Relaxed crystal structures

Li2AgIn (F-43m), relaxed in PBE:
{"group": "F-43m", "cell": {"a": 6.6}, "sites": [["Li", "4a", 0, 0, 0], ["Li", "4c", 0.25, 0.25, 0.25], ["Ag", "4b", 0.5, 0.5, 0.5], ["In", "4d", 0.75, 0.75, 0.75]]}

CaAgBi (P63mc), relaxed in PBE:
{"group": "P6_3mc", "cell": {"a": 4.895, "c": 7.873}, "sites": [["Ca", "2a", 0, 0, 0], ["Ag", "2b", "1/3", "2/3", 0.3181], ["Bi", "2b", "1/3", "2/3", 0.7159]]}

LaAgSn (P63mc), relaxed in PBE:
{"group": "P6_3mc", "cell": {"a": 4.861, "c": 7.907}, "sites": [["La", "2a", 0, 0, 0], ["Ag", "2b", "1/3", "2/3", 0.2952], ["Sn", "2b", "1/3", "2/3", 0.7191]]}

LaAgPb (P63mc), relaxed in PBE:
{"group": "P6_3mc", "cell": {"a": 4.949, "c": 7.926}, "sites": [["La", "2a", 0, 0, 0], ["Ag", "2b", "1/3", "2/3", 0.3032], ["Pb", "2b", "1/3", "2/3", 0.7173]]}

SrAgBi (P63mc), relaxed in PBE:
{"group": "P6_3mc", "cell": {"a": 4.954, "c": 8.607}, "sites": [["Sr", "2a", 0, 0, 0], ["Ag", "2b", "1/3", "2/3", 0.2809], ["Bi", "2b", "1/3", "2/3", 0.7309]]}

NdAgPb (P63mc), relaxed in PBE:
{"group": "P6_3mc", "cell": {"a": 4.9, "c": 7.732}, "sites": [["Nd", "2a", 0, 0, 0], ["Ag", "2b", "1/3", "2/3", 0.3092], ["Pb", "2b", "1/3", "2/3", 0.7198]]}

LuAgSn (P63mc), relaxed in PBE:
{"group": "P6_3mc", "cell": {"a": 4.702, "c": 7.283}, "sites": [["Lu", "2a", 0, 0, 0], ["Ag", "2b", "1/3", "2/3", 0.3182], ["Sn", "2b", "1/3", "2/3", 0.7221]]}

LuAgSn (P-62m), relaxed in PBE:
{"group": "P-62m", "cell": {"a": 7.312, "c": 4.467}, "sites": [["Lu", "3g", 0.5677, 0, 0.5], ["Ag", "3f", 0.2462, 0, 0], ["Sn", "2c", "1/3", "2/3", 0], ["Sn", "1b", 0, 0, 0.5]]}

ScAgSn (Ima2), relaxed in PBE:
{"group": "Ima2", "cell": {"a": 8.796, "b": 12.331, "c": 7.169}, "sites": [["Sc", "4b", 0.25, 0.2034, 0.217], ["Sc", "4b", 0.25, 0.7627, 0.2556], ["Sc", "4b", 0.25, -0.0023, 0.5721], ["Ag", "4a", 0, 0, 0.2536], ["Ag", "8c", 0.0401, 0.1198, 0.8862], ["Sn", "8c", 0.0045, 0.3323, 0.012], ["Sn", "4b", 0.25, 0.9636, 0.0096]]}
